Relaxed structures from a DFT study of As substituting for Si at the Σ11 (113)[1-10] symmetric tilt grain boundary in fluorite NiSi2

They can include metastable forms and reference structures, such as a clean host or a free molecule. Learned potentials proposed many of the starting structures, and made any amorphous part.

A slab (1 As, 42 Ni and 83 Si atoms), relaxed in r2SCAN with the first 21 atoms held:
126
Lattice="5.7128 -6.3158 0 5.7128 6.3158 0 0 0 35.05" pbc="T T F"
Ni 3.911 -2.376 16.39
Ni 7.72 -2.376 16.39
Ni 5.816 3.94 16.39
Si 3.719 -0.104 16.989
Si 7.528 -0.104 16.989
Si 5.624 6.212 16.989
Si 3.239 -3.394 18.323
Si 7.047 -3.394 18.323
Si 5.179 -1.893 18.329
Si 8.988 -1.893 18.329
Ni 1.791 0.472 18.328
Ni 5.599 0.472 18.328
Ni 9.408 0.472 18.328
Si 5.143 2.922 18.323
Si 7.084 4.423 18.329
Si 3.718 -0.099 19.673
Si 7.527 -0.099 19.673
Si 5.623 6.217 19.673
Ni 3.9 -2.373 20.252
Ni 7.709 -2.373 20.252
Ni 5.804 3.943 20.252
Si 5.752 -2.814 6.497
Si 3.848 3.502 6.497
Si 7.657 3.502 6.497
Ni 1.945 -0.481 6.909
Ni 5.753 -0.481 6.909
Ni 9.561 -0.481 6.91
Si 1.939 1.876 7.085
Si 5.747 1.876 7.085
Si 9.556 1.876 7.085
Si 5.754 -6.229 7.939
Si 3.849 0.087 7.94
Si 7.658 0.087 7.94
Ni 5.748 -3.957 8.576
Ni 3.844 2.359 8.577
Ni 7.652 2.359 8.576
Si 1.942 -1.659 8.811
Si 5.75 -1.659 8.811
Si 9.559 -1.659 8.812
Si 3.844 -3.405 9.696
Si 7.652 -3.405 9.696
Si 5.748 2.911 9.696
Ni 3.847 -1.089 10.038
Ni 7.656 -1.089 10.038
Ni 5.751 5.227 10.038
Si 5.744 -5.142 10.489
Si 3.839 1.174 10.49
Si 7.648 1.174 10.49
Si 1.943 -0.551 11.232
Si 5.751 -0.551 11.232
Si 9.56 -0.551 11.232
Ni 1.933 1.724 11.746
Ni 5.742 1.725 11.746
Ni 9.55 1.724 11.746
Si 3.852 -2.285 12.031
Si 7.66 -2.285 12.032
Si 5.756 4.031 12.031
Si 5.741 -4.031 12.958
Si 3.837 2.284 12.957
Si 7.646 2.284 12.957
Ni 1.947 -1.725 13.213
Ni 5.756 -1.725 13.214
Ni 9.565 -1.725 13.213
Si 1.933 0.533 13.733
Si 5.742 0.533 13.733
Si 9.551 0.533 13.733
Si 3.848 -1.197 14.479
Si 7.657 -1.197 14.479
Si 5.752 5.119 14.479
Ni 5.736 -5.24 14.96
Ni 3.831 1.076 14.96
Ni 7.64 1.076 14.96
Si 5.788 -2.892 15.271
Si 3.884 3.424 15.271
Si 7.692 3.424 15.271
Si 1.906 1.607 16.232
Si 5.715 1.607 16.233
Si 9.523 1.607 16.232
Si 1.896 1.612 20.423
Si 5.703 1.613 20.425
Si 9.511 1.612 20.423
Si 5.775 -2.885 21.378
Si 3.872 3.429 21.38
Si 7.679 3.429 21.381
Ni 5.723 -5.226 21.695
Ni 3.817 1.089 21.704
Ni 7.629 1.089 21.704
Si 3.83 -1.189 22.165
Si 7.641 -1.189 22.165
Si 5.735 5.128 22.163
Si 1.917 0.546 22.936
Si 5.729 0.549 22.938
Si 9.541 0.546 22.936
Ni 1.925 -1.716 23.419
Ni 5.737 -1.715 23.419
Ni 9.55 -1.715 23.419
Si 5.724 -4.017 23.702
Si 3.82 2.301 23.711
Si 7.628 2.3 23.711
Si 3.831 -2.267 24.615
Si 7.645 -2.267 24.614
Si 5.738 4.05 24.62
Ni 1.913 1.755 24.919
Ni 5.724 1.764 24.922
Ni 9.535 1.756 24.917
Si 1.93 -0.531 25.395
Si 5.736 -0.524 25.393
Si 9.543 -0.53 25.395
Si 5.726 -5.112 26.156
Si 3.827 1.209 26.18
Si 7.627 1.21 26.179
Ni 3.832 -1.062 26.532
Ni 7.642 -1.061 26.529
Ni 5.736 5.249 26.533
Si 3.831 -3.361 27.031
Si 7.638 -3.358 27.03
Si 5.734 2.955 27.048
Si 1.946 -1.571 27.97
Si 5.734 -1.559 27.959
Si 9.517 -1.57 27.973
Ni 5.735 -3.922 28.058
Ni 3.825 2.4 28.075
Ni 7.642 2.398 28.075
Si 3.839 0.109 28.567
Si 7.63 0.107 28.567
As 5.737 -6.275 28.653

A slab (1 As, 42 Ni and 83 Si atoms), relaxed in r2SCAN with the first 21 atoms held:
126
Lattice="5.7128 -6.3158 0 5.7128 6.3158 0 0 0 35.05" pbc="T T F"
Ni 3.911 -2.376 16.39
Ni 7.72 -2.376 16.39
Ni 5.816 3.94 16.39
Si 3.719 -0.104 16.989
Si 7.528 -0.104 16.989
Si 5.624 6.212 16.989
Si 3.239 -3.394 18.323
Si 7.047 -3.394 18.323
Si 5.179 -1.893 18.329
Si 8.988 -1.893 18.329
Ni 1.791 0.472 18.328
Ni 5.599 0.472 18.328
Ni 9.408 0.472 18.328
Si 5.143 2.922 18.323
Si 7.084 4.423 18.329
Si 3.718 -0.099 19.673
Si 7.527 -0.099 19.673
Si 5.623 6.217 19.673
Ni 3.9 -2.373 20.252
Ni 7.709 -2.373 20.252
Ni 5.804 3.943 20.252
As 3.847 3.456 6.42
Si 5.744 -2.816 6.492
Si 7.657 3.5 6.492
Ni 1.936 -0.488 6.912
Ni 5.755 -0.487 6.912
Ni 9.56 -0.479 6.93
Si 1.902 1.853 7.095
Si 5.777 1.854 7.098
Si 9.554 1.873 7.098
Si 3.846 0.081 7.938
Si 5.75 -6.229 7.956
Si 7.656 0.085 7.956
Ni 5.745 -3.952 8.577
Ni 3.841 2.358 8.563
Ni 7.652 2.363 8.576
Si 1.944 -1.659 8.818
Si 5.743 -1.659 8.819
Si 9.555 -1.662 8.839
Si 3.842 -3.396 9.703
Si 7.649 -3.403 9.697
Si 5.746 2.913 9.697
Ni 3.844 -1.082 10.038
Ni 7.655 -1.092 10.039
Ni 5.745 5.223 10.038
Si 5.743 -5.142 10.492
Si 3.838 1.176 10.481
Si 7.647 1.174 10.492
Si 1.939 -0.549 11.233
Si 5.748 -0.549 11.233
Si 9.557 -0.548 11.243
Ni 1.936 1.728 11.736
Ni 5.736 1.728 11.736
Ni 9.549 1.728 11.744
Si 3.85 -2.282 12.034
Si 7.662 -2.285 12.036
Si 5.751 4.031 12.035
Si 5.742 -4.029 12.955
Si 3.836 2.287 12.958
Si 7.642 2.286 12.955
Ni 1.943 -1.723 13.21
Ni 5.756 -1.723 13.21
Ni 9.562 -1.722 13.218
Si 1.935 0.536 13.731
Si 5.741 0.535 13.731
Si 9.55 0.536 13.736
Si 3.846 -1.197 14.48
Si 7.654 -1.195 14.482
Si 5.751 5.121 14.482
Ni 5.737 -5.236 14.956
Ni 3.831 1.077 14.958
Ni 7.638 1.079 14.957
Si 5.788 -2.889 15.271
Si 3.884 3.424 15.274
Si 7.691 3.427 15.27
Si 1.906 1.608 16.233
Si 5.714 1.607 16.234
Si 9.523 1.608 16.232
Si 1.895 1.614 20.426
Si 5.704 1.614 20.426
Si 9.513 1.614 20.426
Si 5.775 -2.887 21.382
Si 3.871 3.428 21.382
Si 7.679 3.429 21.382
Ni 5.723 -5.226 21.698
Ni 3.819 1.089 21.699
Ni 7.628 1.09 21.698
Si 3.832 -1.188 22.164
Si 7.641 -1.187 22.164
Si 5.736 5.128 22.164
Si 1.921 0.549 22.939
Si 5.73 0.549 22.939
Si 9.538 0.549 22.939
Ni 1.93 -1.715 23.413
Ni 5.738 -1.715 23.413
Ni 9.547 -1.715 23.413
Si 5.726 -4.015 23.711
Si 3.822 2.301 23.711
Si 7.631 2.301 23.711
Si 3.834 -2.264 24.616
Si 7.643 -2.264 24.616
Si 5.738 4.052 24.616
Ni 1.918 1.76 24.918
Ni 5.726 1.761 24.918
Ni 9.535 1.761 24.918
Si 1.93 -0.528 25.398
Si 5.738 -0.528 25.398
Si 9.547 -0.528 25.398
Si 5.728 -5.103 26.184
Si 3.824 1.213 26.184
Si 7.632 1.213 26.184
Ni 3.834 -1.061 26.528
Ni 7.642 -1.061 26.527
Ni 5.738 5.255 26.527
Si 3.832 -3.352 27.044
Si 7.64 -3.352 27.044
Si 5.736 2.964 27.044
Si 1.925 -1.542 27.977
Si 5.734 -1.542 27.977
Si 9.542 -1.542 27.977
Ni 5.735 -3.906 28.074
Ni 3.831 2.41 28.074
Ni 7.64 2.41 28.074
Si 5.739 -6.201 28.562
Si 3.835 0.115 28.562
Si 7.644 0.115 28.562

A slab (1 As, 42 Ni and 83 Si atoms), relaxed in r2SCAN with the first 21 atoms held:
126
Lattice="5.7128 -6.3158 0 5.7128 6.3158 0 0 0 35.05" pbc="T T F"
Ni 3.911 -2.376 16.39
Ni 7.72 -2.376 16.39
Ni 5.816 3.94 16.39
Si 3.719 -0.104 16.989
Si 7.528 -0.104 16.989
Si 5.624 6.212 16.989
Si 3.239 -3.394 18.323
Si 7.047 -3.394 18.323
Si 5.179 -1.893 18.329
Si 8.988 -1.893 18.329
Ni 1.791 0.472 18.328
Ni 5.599 0.472 18.328
Ni 9.408 0.472 18.328
Si 5.143 2.922 18.323
Si 7.084 4.423 18.329
Si 3.718 -0.099 19.673
Si 7.527 -0.099 19.673
Si 5.623 6.217 19.673
Ni 3.9 -2.373 20.252
Ni 7.709 -2.373 20.252
Ni 5.804 3.943 20.252
Si 5.751 -2.815 6.497
Si 3.847 3.5 6.497
Si 7.656 3.501 6.497
Ni 1.943 -0.482 6.91
Ni 5.752 -0.482 6.91
Ni 9.56 -0.483 6.91
Si 1.937 1.875 7.085
Si 5.746 1.875 7.085
Si 9.555 1.875 7.085
Si 5.753 -6.23 7.94
Si 3.848 0.086 7.94
Si 7.657 0.086 7.94
Ni 5.747 -3.958 8.576
Ni 3.843 2.358 8.577
Ni 7.651 2.358 8.577
Si 1.941 -1.66 8.812
Si 5.749 -1.66 8.812
Si 9.558 -1.66 8.812
Si 3.843 -3.406 9.695
Si 7.652 -3.406 9.696
Si 5.747 2.91 9.696
Ni 3.846 -1.09 10.038
Ni 7.655 -1.09 10.038
Ni 5.751 5.226 10.038
Si 5.743 -5.143 10.49
Si 3.839 1.173 10.49
Si 7.647 1.173 10.49
Si 1.942 -0.552 11.232
Si 5.75 -0.552 11.232
Si 9.559 -0.552 11.232
Ni 1.932 1.724 11.746
Ni 5.74 1.724 11.746
Ni 9.549 1.724 11.746
Si 3.851 -2.286 12.032
Si 7.66 -2.286 12.032
Si 5.755 4.03 12.032
Si 5.741 -4.032 12.957
Si 3.837 2.284 12.958
Si 7.645 2.284 12.957
Ni 1.947 -1.725 13.214
Ni 5.755 -1.725 13.214
Ni 9.564 -1.726 13.214
Si 1.933 0.532 13.733
Si 5.741 0.533 13.733
Si 9.55 0.532 13.733
Si 3.847 -1.197 14.479
Si 7.656 -1.197 14.479
Si 5.752 5.119 14.479
Ni 5.735 -5.24 14.96
Ni 3.831 1.075 14.961
Ni 7.639 1.076 14.959
Si 5.788 -2.892 15.271
Si 3.884 3.423 15.271
Si 7.692 3.423 15.271
Si 1.905 1.607 16.232
Si 5.715 1.607 16.232
Si 9.523 1.607 16.232
Si 1.894 1.612 20.424
Si 5.705 1.612 20.424
Si 9.512 1.612 20.418
Si 5.776 -2.883 21.386
Si 3.871 3.427 21.376
Si 7.678 3.433 21.386
Ni 5.717 -5.226 21.694
Ni 3.818 1.087 21.695
Ni 7.633 1.089 21.695
Si 3.831 -1.191 22.175
Si 7.64 -1.187 22.164
Si 5.735 5.129 22.163
Si 1.916 0.546 22.926
Si 5.734 0.546 22.926
Si 9.537 0.548 22.936
Ni 1.919 -1.71 23.433
Ni 5.748 -1.711 23.433
Ni 9.546 -1.72 23.412
Si 5.723 -4.013 23.699
Si 3.82 2.293 23.703
Si 7.631 2.304 23.7
Si 7.653 -2.266 24.633
Si 3.833 -2.246 24.628
Si 5.727 4.05 24.632
Ni 1.904 1.743 24.9
Ni 5.737 1.744 24.901
Ni 9.534 1.779 24.909
Si 1.912 -0.533 25.417
Si 5.753 -0.533 25.418
Si 9.545 -0.505 25.37
Si 5.717 -5.099 26.177
Si 3.822 1.235 26.163
Si 7.641 1.217 26.177
Ni 7.67 -1.061 26.566
Ni 3.832 -1.033 26.552
Ni 5.707 5.255 26.564
Si 7.612 -3.384 26.991
Si 3.83 -3.338 27.038
Si 5.758 2.932 26.992
Si 1.925 -1.531 27.984
Si 5.727 -1.533 27.985
Ni 3.828 2.45 28.042
Ni 5.731 -3.887 28.065
Ni 7.639 2.43 28.064
As 9.538 -1.436 28.284
Si 5.845 -6.146 28.581
Si 3.83 0.174 28.561
Si 7.525 0.171 28.581

A slab (42 Ni and 84 Si atoms), relaxed in r2SCAN with the first 21 atoms held:
126
Lattice="5.7128 -6.3158 0 5.7128 6.3158 0 0 0 35.05" pbc="T T F"
Ni 3.911 -2.376 16.39
Ni 7.72 -2.376 16.39
Ni 5.816 3.94 16.39
Si 3.719 -0.104 16.989
Si 7.528 -0.104 16.989
Si 5.624 6.212 16.989
Si 3.239 -3.394 18.323
Si 7.047 -3.394 18.323
Si 5.179 -1.893 18.329
Si 8.988 -1.893 18.329
Ni 1.791 0.472 18.328
Ni 5.599 0.472 18.328
Ni 9.408 0.472 18.328
Si 5.143 2.922 18.323
Si 7.084 4.423 18.329
Si 3.718 -0.099 19.673
Si 7.527 -0.099 19.673
Si 5.623 6.217 19.673
Ni 3.9 -2.373 20.252
Ni 7.709 -2.373 20.252
Ni 5.804 3.943 20.252
Si 5.751 -2.816 6.495
Si 3.847 3.5 6.495
Si 7.655 3.5 6.495
Ni 1.943 -0.483 6.906
Ni 5.751 -0.483 6.906
Ni 9.56 -0.483 6.906
Si 1.937 1.874 7.083
Si 5.746 1.874 7.083
Si 9.554 1.874 7.083
Si 5.752 -6.23 7.937
Si 3.848 0.086 7.937
Si 7.657 0.085 7.937
Ni 5.747 -3.958 8.575
Ni 3.843 2.358 8.575
Ni 7.651 2.358 8.575
Si 1.94 -1.66 8.809
Si 5.749 -1.66 8.809
Si 9.557 -1.66 8.809
Si 3.843 -3.406 9.694
Si 7.651 -3.406 9.694
Si 5.747 2.91 9.694
Ni 3.846 -1.09 10.036
Ni 7.654 -1.09 10.036
Ni 5.75 5.226 10.036
Si 5.742 -5.143 10.489
Si 3.838 1.173 10.489
Si 7.647 1.173 10.489
Si 1.941 -0.552 11.231
Si 5.75 -0.552 11.231
Si 9.558 -0.552 11.231
Ni 1.932 1.724 11.745
Ni 5.74 1.724 11.745
Ni 9.549 1.724 11.745
Si 3.851 -2.286 12.03
Si 7.659 -2.286 12.03
Si 5.755 4.03 12.03
Si 5.74 -4.032 12.957
Si 3.836 2.284 12.957
Si 7.645 2.284 12.957
Ni 1.946 -1.725 13.212
Ni 5.755 -1.725 13.212
Ni 9.563 -1.725 13.212
Si 1.933 0.533 13.733
Si 5.741 0.533 13.733
Si 9.55 0.533 13.733
Si 3.847 -1.197 14.478
Si 7.656 -1.197 14.478
Si 5.751 5.119 14.478
Ni 5.735 -5.24 14.96
Ni 3.83 1.076 14.96
Ni 7.639 1.076 14.96
Si 5.787 -2.892 15.27
Si 3.883 3.424 15.27
Si 7.692 3.423 15.27
Si 1.905 1.607 16.233
Si 5.714 1.607 16.233
Si 9.523 1.607 16.233
Si 1.895 1.613 20.426
Si 5.704 1.613 20.427
Si 9.512 1.613 20.426
Si 5.775 -2.888 21.383
Si 3.87 3.428 21.382
Si 7.679 3.428 21.382
Ni 5.723 -5.227 21.7
Ni 3.819 1.089 21.7
Ni 7.628 1.089 21.7
Si 3.833 -1.188 22.165
Si 7.641 -1.188 22.165
Si 5.737 5.128 22.165
Si 1.921 0.548 22.94
Si 5.73 0.548 22.94
Si 9.539 0.548 22.94
Ni 1.931 -1.716 23.413
Ni 5.739 -1.716 23.414
Ni 9.547 -1.716 23.413
Si 5.727 -4.016 23.712
Si 3.823 2.3 23.712
Si 7.632 2.3 23.712
Si 3.834 -2.265 24.617
Si 7.643 -2.265 24.617
Si 5.739 4.05 24.616
Ni 1.919 1.76 24.919
Ni 5.727 1.759 24.919
Ni 9.536 1.76 24.919
Si 1.931 -0.529 25.398
Si 5.74 -0.53 25.399
Si 9.548 -0.529 25.398
Si 5.729 -5.104 26.185
Si 3.825 1.212 26.186
Si 7.633 1.212 26.186
Ni 3.835 -1.063 26.529
Ni 7.645 -1.062 26.529
Ni 5.739 5.253 26.525
Si 3.833 -3.353 27.046
Si 7.641 -3.353 27.046
Si 5.737 2.964 27.045
Si 1.924 -1.544 27.979
Si 5.735 -1.545 27.978
Si 9.546 -1.543 27.979
Ni 5.736 -3.909 28.077
Ni 3.832 2.409 28.076
Ni 7.641 2.409 28.076
Si 5.74 -6.205 28.563
Si 3.836 0.114 28.563
Si 7.644 0.114 28.563
